Relaxed crystal structures

Mn6RhPt (P4/mmm), relaxed in r2SCAN:
{"group": "P4/mmm", "cell": {"a": 3.842, "c": 7.692}, "sites": [["Mn", "1a", 0, 0, 0], ["Mn", "1b", 0, 0, 0.5], ["Mn", "4i", 0, 0.5, 0.2472], ["Rh", "1c", 0.5, 0.5, 0], ["Pt", "1d", 0.5, 0.5, 0.5]]}

Mn3Pd5Sn2 (R-3m), relaxed in r2SCAN:
{"group": "R-3m", "cell": {"a": 4.493, "c": 55.123}, "sites": [["Mn", "3a", 0, 0, 0], ["Mn", "3b", 0, 0, 0.5], ["Mn", "6c", 0, 0, 0.0994], ["Mn", "6c", 0, 0, 0.3016], ["Pd", "6c", 0, 0, 0.049], ["Pd", "6c", 0, 0, 0.15], ["Pd", "6c", 0, 0, 0.2508], ["Pd", "6c", 0, 0, 0.3497], ["Pd", "6c", 0, 0, 0.4497], ["Sn", "6c", 0, 0, 0.2004], ["Sn", "6c", 0, 0, 0.3994]]}

Mn3Pd5Sn2 (R-3m), relaxed in r2SCAN:
{"group": "R-3m", "cell": {"a": 4.492, "c": 27.583}, "sites": [["Mn", "3a", 0, 0, 0], ["Mn", "6c", 0, 0, 0.1981], ["Sn", "6c", 0, 0, 0.4006], ["Pd", "6c", 0, 0, 0.1008], ["Pd", "6c", 0, 0, 0.2999], ["Pd", "3b", 0, 0, 0.5]]}

Fe2Ni3 (I4/mmm), relaxed in r2SCAN:
{"group": "I4/mmm", "cell": {"a": 2.503, "c": 17.612}, "sites": [["Ni", "2a", 0, 0, 0], ["Ni", "4e", 0, 0, 0.2013], ["Fe", "4e", 0, 0, 0.3995]]}

MnCo7 (Im-3m), relaxed in r2SCAN:
{"group": "Im-3m", "cell": {"a": 5.652}, "sites": [["Mn", "2a", 0, 0, 0], ["Co", "6b", 0, 0.5, 0.5], ["Co", "8c", 0.25, 0.25, 0.25]]}

WFe2B4 (Immm), relaxed in r2SCAN:
{"group": "Immm", "cell": {"a": 2.967, "b": 3.11, "c": 12.685}, "sites": [["W", "2a", 0, 0, 0], ["Fe", "4j", 0.5, 0, 0.184], ["B", "4i", 0, 0, 0.4271], ["B", "4j", 0.5, 0, 0.35]]}
